Relaxed point defects in HfO2 (Pca21)

Each is one defect in a periodic cell, named by the atoms that it adds and removes. Nearby atoms may have rearranged, and its site needn't be the most stable one. Unless it was free, the lattice is the bulk crystal's, which may come from another functional.

One interstitial Au atom (AuHf32O64, charge +3), loosely relaxed in r2SCAN:
97
Lattice="10.4936 0 0 5.2468 -10.0611 0 5.2468 0 -10.1195" pbc="T T T"
Hf 10.547 -8.884 -10.082
Hf 16.348 -8.764 -10.06
Hf 13.323 -1.206 -10.1
Hf 7.981 -1.383 -10.011
Au 13.713 -8.716 -9.859
O 14.884 -10.029 -9.013
O 11.928 -5.175 -8.859
O 17.176 -5.208 -8.861
O 14.538 -4.87 -8.854
O 9.312 -4.815 -8.856
O 19.859 -9.897 -8.798
O 12.128 -0.084 -8.827
O 6.696 -0.247 -8.74
O 13.735 -7.316 -8.399
O 8.606 -7.198 -8.352
O 6.005 -2.855 -8.354
O 11.247 -2.81 -8.354
O 11.172 -7.881 -8.291
O 16.522 -7.843 -8.253
O 8.615 -2.214 -8.278
O 13.867 -2.21 -8.317
Hf 10.306 -6.189 -7.575
Hf 15.617 -6.173 -7.576
Hf 7.706 -3.884 -7.56
Hf 12.945 -3.835 -7.555
Hf 5.082 -1.224 -7.559
Hf 18.293 -8.85 -7.483
Hf 10.374 -1.225 -7.512
Hf 12.713 -8.877 -7.3
O 14.259 -9.911 -6.392
O 6.449 -5.234 -6.331
O 11.702 -5.226 -6.327
O 9.076 -4.857 -6.314
O 14.336 -4.852 -6.343
O 11.676 -0.166 -6.325
O 9.05 -9.913 -6.248
O 6.352 -0.17 -6.22
O 14.944 -7.25 -5.896
O 9.73 -7.244 -5.816
O 7.136 -2.856 -5.794
O 12.369 -2.855 -5.801
O 4.503 -2.215 -5.785
O 9.769 -2.184 -5.766
O 7.135 -7.89 -5.711
O 12.308 -7.863 -5.64
Hf 15.858 -8.884 -5.102
Hf 5.404 -3.863 -5.063
Hf 8.041 -6.205 -5.028
Hf 13.291 -6.165 -5.044
Hf 10.642 -3.872 -5.04
Hf 8.015 -1.199 -5.033
Hf 13.271 -1.223 -5.032
Hf 10.557 -8.882 -4.931
O 14.509 -9.864 -3.821
O 6.64 -5.211 -3.806
O 11.885 -5.228 -3.807
O 9.263 -4.849 -3.794
O 14.51 -4.839 -3.819
O 6.636 -0.203 -3.768
O 11.849 -0.223 -3.824
O 9.231 -9.895 -3.711
O 5.922 -7.873 -3.298
O 8.6 -7.229 -3.253
O 13.845 -7.194 -3.289
O 11.197 -2.857 -3.255
O 5.948 -2.844 -3.269
O 3.336 -2.19 -3.252
O 8.576 -2.152 -3.252
O 11.188 -7.91 -3.169
Hf 7.592 -8.906 -2.681
Hf 12.984 -8.902 -2.589
Hf 12.938 -3.876 -2.568
Hf 7.694 -3.828 -2.577
Hf 5.073 -6.185 -2.545
Hf 10.354 -6.196 -2.52
Hf 5.086 -1.217 -2.498
Hf 10.318 -1.167 -2.515
O 8.828 -9.923 -1.27
O 6.493 -5.175 -1.29
O 11.749 -5.207 -1.278
O 3.877 -4.801 -1.289
O 9.122 -4.739 -1.297
O 6.447 -0.167 -1.25
O 1.106 -0.06 -1.257
O 14.281 -9.869 -1.25
O 12.594 -7.816 -0.785
O 7.157 -7.696 -0.794
O 12.39 -2.889 -0.771
O 7.165 -2.841 -0.751
O 4.614 -7.16 -0.734
O 9.934 -7.079 -0.664
O 4.512 -2.172 -0.727
O 9.827 -2.152 -0.705
Hf 8.046 -5.925 -0.052
Hf 13.358 -6.109 -0.004
Hf 10.68 -3.862 -0.008
Hf 5.433 -3.822 -0.012

One interstitial Au atom (AuHf32O64, charge +1), loosely relaxed in r2SCAN:
97
Lattice="10.4936 0 0 5.2468 -10.0611 0 5.2468 0 -10.1195" pbc="T T T"
Hf 10.615 -8.89 -10.083
Hf 15.939 -3.857 -10.116
Hf 8.041 -1.181 -10.072
Au 13.647 -8.159 -9.397
O 11.89 -5.23 -8.926
O 17.15 -5.223 -8.874
O 14.489 -4.963 -8.918
O 9.268 -4.844 -8.884
O 11.996 -0.173 -8.863
O 9.475 -0.019 -8.948
O 19.793 -9.892 -8.842
O 6.645 -0.255 -8.749
O 16.41 -7.894 -8.326
O 8.548 -7.204 -8.322
O 5.917 -2.909 -8.286
O 11.192 -2.879 -8.338
O 8.565 -2.218 -8.304
O 13.823 -2.224 -8.328
O 11.137 -7.904 -8.248
Hf 18.193 -8.891 -7.574
Hf 10.278 -6.194 -7.606
Hf 7.686 -3.875 -7.597
Hf 12.932 -3.894 -7.607
Hf 5.035 -1.217 -7.575
Hf 10.337 -1.238 -7.551
O 13.793 -7.228 -7.519
Hf 15.598 -6.214 -7.532
Hf 12.688 -8.936 -7.203
O 11.708 -5.254 -6.367
O 9.076 -4.852 -6.357
O 14.353 -4.798 -6.351
O 9.008 -9.905 -6.311
O 14.256 -9.912 -6.313
O 6.463 -5.225 -6.343
O 11.657 -0.196 -6.324
O 6.299 -0.221 -6.186
O 7.151 -7.904 -5.784
O 9.763 -7.209 -5.798
O 7.143 -2.87 -5.77
O 12.367 -2.875 -5.832
O 4.489 -2.194 -5.774
O 9.753 -2.2 -5.755
O 12.317 -7.949 -5.476
O 15.15 -7.1 -5.528
Hf 8.019 -6.204 -5.082
Hf 13.314 -6.201 -5.088
Hf 5.385 -3.87 -5.082
Hf 10.653 -3.885 -5.075
Hf 13.243 -1.217 -5.067
Hf 15.901 -8.895 -5.034
Hf 8.013 -1.214 -5.003
Hf 10.523 -8.87 -4.924
O 9.208 -9.916 -3.774
O 14.518 -9.874 -3.786
O 6.625 -5.231 -3.836
O 11.888 -5.238 -3.831
O 9.24 -4.838 -3.849
O 14.488 -4.834 -3.816
O 6.625 -0.206 -3.755
O 11.877 -0.212 -3.786
O 8.586 -7.226 -3.312
O 11.182 -2.866 -3.265
O 5.935 -2.841 -3.289
O 3.307 -2.192 -3.26
O 5.942 -7.925 -3.233
O 13.778 -7.182 -3.21
O 8.581 -2.134 -3.218
O 11.131 -7.954 -3.116
Hf 7.682 -8.9 -2.574
Hf 12.96 -8.909 -2.554
Hf 5.034 -6.234 -2.578
Hf 10.332 -6.19 -2.566
Hf 7.653 -3.805 -2.634
Hf 12.93 -3.872 -2.542
Hf 5.045 -1.181 -2.529
Hf 10.346 -1.165 -2.501
O 6.404 -5.127 -1.373
O 9.124 -4.694 -1.386
O 14.343 -9.863 -1.258
O 9.09 -9.849 -1.283
O 11.709 -5.218 -1.287
O 3.822 -4.845 -1.287
O 6.502 -0.259 -1.272
O 1.232 -0.13 -1.215
O 7.096 -7.71 -0.892
O 9.818 -7.105 -0.774
O 4.517 -2.178 -0.757
O 12.466 -7.913 -0.723
O 4.556 -7.189 -0.706
O 1.915 -2.857 -0.717
O 7.182 -2.9 -0.718
O 9.832 -2.143 -0.691
Hf 7.955 -5.857 -0.243
Hf 10.826 -8.931 -0.053
Hf 13.287 -6.194 -0.016
Hf 5.362 -3.827 -0.027
Hf 8.063 -1.205 -0.007

One interstitial Au atom (AuHf32O64, charge -1), loosely relaxed in r2SCAN:
97
Lattice="10.4936 0 0 5.2468 -10.0611 0 5.2468 0 -10.1195" pbc="T T T"
Hf 8.048 -1.196 -10.074
Hf 10.7 -8.912 -10.034
Au 13.555 -8.31 -9.474
O 9.629 -0.243 -9.089
O 19.831 -9.896 -8.871
O 11.863 -5.27 -8.937
O 17.125 -5.245 -8.894
O 14.47 -4.981 -8.914
O 9.251 -4.837 -8.885
O 12.061 -0.143 -8.879
O 6.626 -0.343 -8.755
O 11.22 -2.903 -8.359
O 16.334 -7.918 -8.283
O 8.51 -7.173 -8.291
O 5.901 -2.941 -8.299
O 8.562 -2.262 -8.298
O 13.835 -2.233 -8.323
O 11.065 -7.936 -8.174
Hf 18.219 -8.89 -7.591
Hf 10.28 -6.162 -7.611
Hf 7.659 -3.902 -7.612
Hf 12.95 -3.942 -7.618
Hf 10.37 -1.28 -7.571
Hf 5.075 -1.214 -7.577
Hf 15.504 -6.238 -7.501
Hf 12.72 -8.75 -7.19
O 13.539 -6.853 -7.18
O 14.278 -9.884 -6.412
O 11.664 -5.189 -6.365
O 9.058 -4.852 -6.36
O 11.698 -0.229 -6.363
O 9.035 -9.906 -6.349
O 6.443 -5.249 -6.349
O 14.394 -4.686 -6.302
O 6.342 -0.155 -6.217
O 12.376 -2.863 -5.852
O 7.195 -7.94 -5.805
O 9.811 -7.196 -5.817
O 7.15 -2.866 -5.794
O 4.553 -2.163 -5.752
O 9.758 -2.189 -5.753
O 15.221 -7.131 -5.552
O 12.363 -7.988 -5.317
Hf 15.915 -8.942 -5.11
Hf 8.033 -6.223 -5.107
Hf 13.384 -6.22 -5.103
Hf 5.404 -3.883 -5.05
Hf 10.668 -3.87 -5.059
Hf 8.009 -1.185 -5.063
Hf 13.28 -1.234 -5.099
Hf 10.53 -8.863 -4.92
O 9.273 -4.853 -3.852
O 9.224 -9.952 -3.816
O 14.516 -9.897 -3.848
O 6.702 -5.26 -3.812
O 11.935 -5.25 -3.842
O 14.578 -4.904 -3.781
O 11.887 -0.264 -3.819
O 6.628 -0.237 -3.767
O 5.928 -8.004 -3.38
O 8.66 -7.296 -3.424
O 5.968 -2.855 -3.288
O 11.2 -2.889 -3.251
O 3.329 -2.243 -3.311
O 8.595 -2.142 -3.258
O 11.14 -7.983 -3.082
O 13.854 -7.216 -3.147
Hf 7.673 -8.9 -2.626
Hf 12.964 -8.917 -2.566
Hf 10.344 -6.205 -2.58
Hf 7.678 -3.805 -2.611
Hf 5.168 -6.365 -2.47
Hf 12.984 -3.914 -2.546
Hf 5.053 -1.194 -2.549
Hf 10.349 -1.174 -2.533
O 9.079 -9.887 -1.357
O 6.39 -5.035 -1.354
O 9.115 -4.74 -1.376
O 14.361 -9.874 -1.294
O 6.949 -7.469 -1.291
O 11.71 -5.231 -1.303
O 3.82 -4.902 -1.273
O 6.488 -0.258 -1.277
O 1.248 -0.11 -1.24
O 9.821 -7.127 -0.827
O 4.491 -2.242 -0.837
O 12.466 -7.928 -0.707
O 1.922 -2.885 -0.719
O 7.192 -2.858 -0.721
O 9.842 -2.159 -0.724
O 4.558 -7.221 -0.601
Hf 7.934 -5.961 -0.245
Hf 10.78 -8.924 -0.051
Hf 13.273 -6.21 -0.014
Hf 10.684 -3.88 -0.01
Hf 5.356 -3.828 -0.036
Hf 8.079 -1.189 -0.015

One interstitial Au atom (AuHf32O64, charge -3), loosely relaxed in r2SCAN:
97
Lattice="10.4936 0 0 5.2468 -10.0611 0 5.2468 0 -10.1195" pbc="T T T"
Hf 15.96 -8.804 -10.088
Hf 13.287 -1.153 -10.117
Hf 10.717 -8.954 -9.96
Hf 8.001 -1.083 -10.039
Au 13.392 -8.306 -9.531
O 9.57 -0.16 -9.032
O 11.867 -5.256 -8.924
O 17.133 -5.239 -8.936
O 14.462 -4.889 -8.903
O 9.249 -4.823 -8.885
O 19.779 -9.913 -8.827
O 12.016 -0.163 -8.837
O 6.53 -0.468 -8.674
O 8.507 -7.161 -8.289
O 5.866 -2.977 -8.264
O 11.203 -2.894 -8.336
O 8.55 -2.248 -8.278
O 13.795 -2.223 -8.292
O 16.408 -7.937 -8.209
O 10.989 -7.982 -8.063
Hf 18.221 -8.895 -7.581
Hf 15.376 -6.305 -7.568
Hf 10.291 -6.16 -7.622
Hf 7.633 -3.904 -7.622
Hf 12.932 -3.932 -7.598
Hf 10.345 -1.257 -7.577
Hf 5.029 -1.236 -7.534
Hf 12.701 -8.769 -7.201
O 13.443 -6.849 -7.135
O 14.263 -9.885 -6.387
O 6.424 -5.273 -6.381
O 11.635 -5.164 -6.354
O 9.047 -4.837 -6.374
O 9.025 -9.907 -6.299
O 14.369 -4.718 -6.293
O 11.689 -0.242 -6.347
O 6.327 -0.161 -6.166
O 7.2 -7.958 -5.786
O 9.815 -7.162 -5.838
O 7.144 -2.878 -5.78
O 12.368 -2.86 -5.819
O 4.53 -2.2 -5.724
O 9.749 -2.174 -5.744
O 15.192 -7.16 -5.575
O 12.357 -8.005 -5.302
Hf 15.908 -8.951 -5.107
Hf 8.026 -6.224 -5.147
Hf 13.376 -6.233 -5.073
Hf 5.404 -3.921 -5.061
Hf 10.647 -3.849 -5.061
Hf 13.276 -1.235 -5.063
Hf 7.981 -1.177 -5.046
Hf 10.506 -8.807 -4.881
O 9.244 -4.852 -3.871
O 9.248 -9.98 -3.792
O 14.51 -9.899 -3.835
O 6.707 -5.278 -3.813
O 11.939 -5.226 -3.849
O 14.585 -4.901 -3.775
O 11.888 -0.262 -3.817
O 6.635 -0.23 -3.721
O 8.755 -7.377 -3.555
O 16.404 -8.022 -3.384
O 5.95 -2.849 -3.291
O 3.318 -2.229 -3.272
O 8.572 -2.147 -3.254
O 11.177 -2.886 -3.242
O 11.179 -7.944 -3.08
O 13.874 -7.209 -3.109
Hf 7.692 -8.878 -2.628
Hf 10.361 -6.167 -2.612
Hf 7.66 -3.803 -2.606
Hf 12.956 -8.903 -2.529
Hf 12.987 -3.9 -2.526
Hf 5.068 -1.173 -2.497
Hf 10.332 -1.164 -2.518
Hf 5.237 -6.37 -2.429
O 7.122 -7.27 -1.511
O 9.151 -4.672 -1.393
O 14.318 -9.887 -1.284
O 9.079 -9.826 -1.347
O 11.742 -5.212 -1.324
O 6.383 -4.976 -1.336
O 3.836 -4.881 -1.265
O 1.192 -0.125 -1.281
O 6.446 -0.199 -1.229
O 9.885 -7.052 -0.905
O 4.475 -2.197 -0.789
O 12.481 -7.906 -0.667
O 1.901 -2.842 -0.725
O 7.168 -2.81 -0.728
O 9.819 -2.131 -0.689
O 4.659 -7.208 -0.564
Hf 8.031 -5.929 -0.204
Hf 13.295 -6.198 -0.012
Hf 5.345 -3.802 -0.023
Hf 10.705 -3.846 -0.021

One interstitial Au atom (AuHf32O64, charge -2, atomic moments summing to 0.8 μB), loosely relaxed in r2SCAN:
97
Lattice="10.4936 0 0 5.2468 -10.0611 0 5.2468 0 -10.1195" pbc="T T T"
Hf 8.033 -1.15 -10.058
Hf 10.758 -8.902 -10.01
Au 13.515 -8.328 -9.494
O 9.625 -0.231 -9.077
O 19.829 -9.901 -8.87
O 11.868 -5.274 -8.936
O 17.123 -5.252 -8.915
O 14.462 -4.944 -8.92
O 9.253 -4.832 -8.89
O 12.06 -0.149 -8.871
O 6.598 -0.408 -8.703
O 11.218 -2.908 -8.358
O 8.516 -7.164 -8.289
O 5.888 -2.964 -8.292
O 8.561 -2.263 -8.285
O 13.824 -2.231 -8.32
O 16.395 -7.935 -8.245
O 11.045 -7.951 -8.123
Hf 18.239 -8.895 -7.596
Hf 10.287 -6.162 -7.614
Hf 7.647 -3.911 -7.621
Hf 12.947 -3.942 -7.618
Hf 10.366 -1.282 -7.574
Hf 5.061 -1.224 -7.573
Hf 15.452 -6.275 -7.539
Hf 12.719 -8.762 -7.191
O 13.501 -6.851 -7.164
O 14.28 -9.891 -6.413
O 6.434 -5.269 -6.369
O 11.657 -5.181 -6.362
O 9.055 -4.852 -6.371
O 11.706 -0.24 -6.366
O 9.045 -9.911 -6.336
O 14.387 -4.7 -6.304
O 6.344 -0.166 -6.197
O 7.211 -7.957 -5.794
O 9.816 -7.188 -5.811
O 7.151 -2.879 -5.791
O 12.373 -2.862 -5.85
O 9.758 -2.188 -5.751
O 4.546 -2.18 -5.744
O 15.215 -7.147 -5.572
O 12.372 -8.002 -5.311
Hf 15.919 -8.949 -5.122
Hf 8.028 -6.227 -5.122
Hf 13.383 -6.228 -5.097
Hf 5.407 -3.903 -5.059
Hf 10.663 -3.867 -5.06
Hf 8.003 -1.187 -5.063
Hf 13.283 -1.236 -5.093
Hf 10.537 -8.857 -4.918
O 14.516 -9.899 -3.856
O 9.263 -4.849 -3.864
O 9.232 -9.955 -3.813
O 6.703 -5.265 -3.819
O 11.941 -5.24 -3.85
O 14.582 -4.907 -3.784
O 11.888 -0.264 -3.827
O 6.631 -0.241 -3.752
O 16.418 -8.007 -3.394
O 8.667 -7.301 -3.444
O 5.957 -2.855 -3.289
O 11.194 -2.888 -3.253
O 3.325 -2.236 -3.301
O 8.586 -2.145 -3.263
O 11.147 -7.973 -3.093
O 13.861 -7.214 -3.138
Hf 7.675 -8.897 -2.628
Hf 12.961 -8.914 -2.56
Hf 10.35 -6.194 -2.603
Hf 7.672 -3.805 -2.616
Hf 5.186 -6.376 -2.452
Hf 12.985 -3.907 -2.539
Hf 5.057 -1.183 -2.528
Hf 10.343 -1.166 -2.533
O 9.081 -9.863 -1.357
O 6.403 -5.03 -1.352
O 9.124 -4.723 -1.386
O 14.342 -9.887 -1.311
O 6.969 -7.441 -1.334
O 11.724 -5.227 -1.318
O 3.832 -4.892 -1.276
O 6.473 -0.234 -1.26
O 1.231 -0.139 -1.265
O 9.838 -7.095 -0.872
O 4.486 -2.232 -0.824
O 12.467 -7.918 -0.702
O 1.918 -2.874 -0.723
O 7.184 -2.842 -0.73
O 9.833 -2.157 -0.722
O 4.58 -7.209 -0.588
Hf 7.98 -5.967 -0.228
Hf 10.761 -8.879 -0.01
Hf 13.284 -6.207 -0.02
Hf 10.696 -3.869 -0.023
Hf 5.361 -3.826 -0.041
Hf 8.076 -1.171 -0.019

One interstitial Au atom (AuHf32O64, atomic moments summing to 0.9 μB), loosely relaxed in r2SCAN:
97
Lattice="10.4936 0 0 5.2468 -10.0611 0 5.2468 0 -10.1195" pbc="T T T"
Hf 10.646 -8.887 -10.088
Hf 8.042 -1.197 -10.064
Au 13.692 -8.256 -9.371
O 9.566 -0.144 -9.021
O 19.818 -9.89 -8.853
O 11.876 -5.237 -8.934
O 17.135 -5.227 -8.891
O 14.477 -4.964 -8.913
O 9.261 -4.838 -8.892
O 12.041 -0.147 -8.865
O 6.656 -0.26 -8.749
O 11.204 -2.88 -8.359
O 11.12 -7.896 -8.251
O 16.376 -7.897 -8.276
O 8.535 -7.187 -8.313
O 5.911 -2.907 -8.303
O 8.56 -2.237 -8.289
O 13.829 -2.22 -8.321
Hf 18.207 -8.881 -7.573
Hf 10.28 -6.17 -7.613
Hf 7.664 -3.887 -7.609
Hf 12.937 -3.907 -7.615
Hf 5.062 -1.198 -7.58
Hf 15.522 -6.224 -7.5
Hf 10.353 -1.259 -7.548
Hf 12.694 -8.805 -7.172
O 13.58 -6.927 -7.23
O 14.264 -9.872 -6.358
O 6.446 -5.231 -6.356
O 11.673 -5.202 -6.369
O 9.059 -4.846 -6.361
O 9.02 -9.893 -6.323
O 14.38 -4.698 -6.324
O 11.672 -0.2 -6.333
O 6.317 -0.176 -6.202
O 7.179 -7.922 -5.77
O 9.781 -7.2 -5.805
O 7.137 -2.858 -5.785
O 12.359 -2.853 -5.844
O 4.52 -2.152 -5.755
O 9.747 -2.184 -5.747
O 15.208 -7.09 -5.499
O 12.315 -7.974 -5.358
Hf 8.017 -6.205 -5.091
Hf 13.335 -6.211 -5.136
Hf 5.389 -3.858 -5.075
Hf 10.651 -3.875 -5.067
Hf 13.254 -1.216 -5.08
Hf 15.912 -8.903 -5.045
Hf 8.007 -1.189 -5.035
Hf 10.511 -8.872 -4.914
O 9.242 -4.841 -3.851
O 9.2 -9.928 -3.782
O 14.509 -9.879 -3.81
O 6.641 -5.233 -3.837
O 11.892 -5.244 -3.848
O 14.504 -4.855 -3.814
O 6.614 -0.226 -3.758
O 11.873 -0.226 -3.792
O 8.594 -7.241 -3.337
O 5.938 -2.857 -3.273
O 11.181 -2.875 -3.258
O 3.308 -2.212 -3.283
O 5.935 -7.95 -3.249
O 13.787 -7.19 -3.198
O 8.575 -2.139 -3.24
O 11.111 -7.98 -3.078
Hf 7.678 -8.904 -2.57
Hf 12.952 -8.908 -2.565
Hf 5.045 -6.256 -2.575
Hf 10.331 -6.197 -2.571
Hf 12.939 -3.889 -2.555
Hf 7.662 -3.813 -2.62
Hf 5.04 -1.19 -2.53
Hf 10.336 -1.169 -2.515
O 6.408 -5.132 -1.37
O 9.118 -4.726 -1.377
O 9.08 -9.881 -1.31
O 14.346 -9.866 -1.273
O 11.711 -5.227 -1.301
O 3.822 -4.861 -1.294
O 6.498 -0.268 -1.27
O 1.23 -0.144 -1.221
O 7.057 -7.689 -0.951
O 9.824 -7.118 -0.789
O 4.506 -2.214 -0.788
O 12.473 -7.919 -0.714
O 4.548 -7.194 -0.693
O 1.916 -2.875 -0.719
O 7.186 -2.893 -0.72
O 9.827 -2.155 -0.708
Hf 7.957 -5.925 -0.225
Hf 10.826 -8.931 -0.049
Hf 13.282 -6.195 -0.022
Hf 10.687 -3.872 -0.007
Hf 5.372 -3.84 -0.043
Hf 8.071 -1.2 -0.006

One interstitial Au atom (AuHf32O64, charge +2, atomic moments summing to 0.9 μB), loosely relaxed in r2SCAN:
97
Lattice="10.4936 0 0 5.2468 -10.0611 0 5.2468 0 -10.1195" pbc="T T T"
Hf 10.573 -8.88 -10.097
Hf 16.271 -8.816 -10.065
Hf 13.327 -1.2 -10.107
Hf 8.026 -1.343 -10.036
Au 13.652 -8.683 -9.814
O 9.611 -0.041 -9.016
O 11.914 -5.179 -8.858
O 17.159 -5.22 -8.859
O 9.298 -4.826 -8.859
O 14.532 -4.828 -8.862
O 19.859 -9.889 -8.822
O 12.114 -0.096 -8.835
O 6.696 -0.262 -8.735
O 11.244 -2.822 -8.351
O 11.173 -7.876 -8.298
O 16.49 -7.864 -8.262
O 8.594 -7.194 -8.339
O 5.986 -2.867 -8.339
O 8.611 -2.234 -8.284
O 13.86 -2.19 -8.31
O 13.748 -7.176 -8.231
Hf 10.307 -6.182 -7.578
Hf 15.587 -6.181 -7.581
Hf 7.693 -3.886 -7.566
Hf 12.951 -3.835 -7.565
Hf 5.09 -1.209 -7.569
Hf 18.278 -8.853 -7.506
Hf 10.373 -1.234 -7.518
Hf 12.74 -8.85 -7.315
O 14.271 -9.897 -6.389
O 9.061 -9.904 -6.286
O 6.449 -5.23 -6.321
O 11.705 -5.221 -6.326
O 9.077 -4.85 -6.317
O 14.337 -4.836 -6.335
O 11.685 -0.173 -6.328
O 6.367 -0.157 -6.226
O 9.746 -7.229 -5.813
O 14.987 -7.223 -5.827
O 12.37 -2.851 -5.807
O 7.141 -2.849 -5.792
O 4.515 -2.203 -5.788
O 9.768 -2.179 -5.754
O 7.152 -7.894 -5.725
O 12.328 -7.857 -5.635
Hf 15.877 -8.883 -5.093
Hf 5.409 -3.857 -5.055
Hf 13.278 -1.21 -5.055
Hf 10.57 -8.873 -4.951
Hf 8.038 -6.203 -5.033
Hf 13.304 -6.162 -5.041
Hf 10.648 -3.871 -5.04
Hf 8.018 -1.189 -5.035
O 9.234 -9.893 -3.773
O 14.513 -9.864 -3.821
O 6.651 -5.216 -3.796
O 11.895 -5.222 -3.802
O 9.268 -4.848 -3.794
O 14.525 -4.848 -3.808
O 6.638 -0.196 -3.769
O 11.864 -0.225 -3.817
O 5.927 -7.887 -3.298
O 8.602 -7.231 -3.261
O 13.836 -7.194 -3.267
O 11.197 -2.859 -3.25
O 5.952 -2.846 -3.266
O 3.338 -2.201 -3.283
O 11.182 -7.911 -3.17
O 8.578 -2.149 -3.247
Hf 7.625 -8.918 -2.655
Hf 12.977 -8.899 -2.575
Hf 12.948 -3.869 -2.556
Hf 7.689 -3.823 -2.565
Hf 5.082 -6.203 -2.534
Hf 10.342 -6.199 -2.516
Hf 5.068 -1.192 -2.507
Hf 10.327 -1.165 -2.52
O 8.914 -9.988 -1.352
O 14.302 -9.864 -1.259
O 6.475 -5.16 -1.283
O 11.737 -5.21 -1.275
O 3.86 -4.822 -1.284
O 9.11 -4.757 -1.293
O 6.467 -0.191 -1.252
O 1.138 -0.081 -1.251
O 7.094 -7.665 -0.854
O 12.545 -7.841 -0.767
O 1.909 -2.881 -0.763
O 4.523 -2.207 -0.752
O 4.572 -7.174 -0.728
O 9.906 -7.091 -0.661
O 7.178 -2.849 -0.733
O 9.828 -2.152 -0.712
Hf 13.333 -6.133 -0.005
Hf 8.036 -5.951 -0.038
Hf 10.683 -3.855 -0.008
Hf 5.424 -3.833 -0.01

One interstitial Au atom (AuHf32O64, charge +4, atomic moments summing to 0.9 μB), loosely relaxed in r2SCAN:
97
Lattice="10.4936 0 0 5.2468 -10.0611 0 5.2468 0 -10.1195" pbc="T T T"
Hf 10.571 -8.872 -10.078
Hf 13.366 -1.228 -10.098
Hf 16.435 -8.818 -10.019
Hf 8.014 -1.437 -10.035
Au 13.763 -8.722 -9.879
O 14.966 -10.038 -9.04
O 14.541 -4.859 -8.853
O 9.304 -4.809 -8.85
O 6.963 -0.016 -8.863
O 19.998 -9.963 -8.782
O 11.915 -5.164 -8.841
O 17.169 -5.176 -8.848
O 12.248 -0.042 -8.824
O 13.759 -7.292 -8.432
O 8.617 -7.212 -8.375
O 11.26 -2.793 -8.364
O 6.073 -2.73 -8.449
O 11.196 -7.846 -8.261
O 8.639 -2.216 -8.29
O 13.882 -2.236 -8.307
O 16.543 -7.828 -8.238
Hf 10.293 -6.182 -7.571
Hf 15.614 -6.167 -7.578
Hf 7.709 -3.872 -7.56
Hf 12.934 -3.837 -7.54
Hf 5.055 -1.278 -7.48
Hf 10.368 -1.24 -7.489
Hf 18.317 -8.813 -7.432
Hf 12.776 -8.759 -7.234
O 14.258 -9.921 -6.397
O 6.439 -5.231 -6.322
O 11.692 -5.231 -6.315
O 9.056 -4.852 -6.308
O 14.336 -4.853 -6.335
O 11.666 -0.159 -6.329
O 6.362 -0.133 -6.295
O 9.036 -9.934 -6.227
O 14.867 -7.293 -5.948
O 9.683 -7.27 -5.836
O 12.341 -2.853 -5.804
O 7.083 -2.824 -5.839
O 4.469 -2.233 -5.763
O 9.74 -2.197 -5.771
O 7.101 -7.876 -5.698
O 12.271 -7.842 -5.569
Hf 15.839 -8.888 -5.107
Hf 8.023 -6.196 -5.016
Hf 13.284 -6.146 -5.024
Hf 5.399 -3.878 -5.041
Hf 10.625 -3.875 -5.037
Hf 7.995 -1.196 -5.047
Hf 13.234 -1.227 -5.015
Hf 10.534 -8.895 -4.938
O 14.483 -9.863 -3.829
O 6.63 -5.204 -3.794
O 11.859 -5.241 -3.793
O 9.254 -4.858 -3.793
O 14.495 -4.842 -3.811
O 6.606 -0.21 -3.799
O 11.82 -0.222 -3.833
O 9.203 -9.901 -3.712
O 5.907 -7.87 -3.301
O 13.837 -7.197 -3.287
O 11.189 -2.856 -3.268
O 5.946 -2.849 -3.264
O 8.559 -2.159 -3.276
O 11.153 -7.933 -3.151
O 8.585 -7.229 -3.242
O 3.323 -2.197 -3.246
Hf 7.571 -8.917 -2.687
Hf 12.971 -8.908 -2.595
Hf 10.338 -6.201 -2.553
Hf 12.924 -3.878 -2.569
Hf 7.693 -3.824 -2.562
Hf 5.059 -6.19 -2.531
Hf 5.086 -1.212 -2.511
Hf 10.302 -1.161 -2.528
O 8.826 -9.943 -1.286
O 11.702 -5.254 -1.259
O 6.476 -5.179 -1.277
O 3.854 -4.807 -1.286
O 9.12 -4.793 -1.296
O 6.468 -0.2 -1.253
O 1.093 -0.057 -1.279
O 14.282 -9.861 -1.24
O 12.591 -7.802 -0.811
O 7.175 -7.705 -0.781
O 12.386 -2.92 -0.794
O 9.817 -2.18 -0.751
O 4.621 -7.154 -0.723
O 7.182 -2.864 -0.732
O 4.52 -2.181 -0.742
O 9.895 -7.166 -0.6
Hf 13.353 -6.109 0
Hf 8.009 -5.91 -0.029
Hf 10.676 -3.864 -0.022
Hf 5.429 -3.823 -0.005
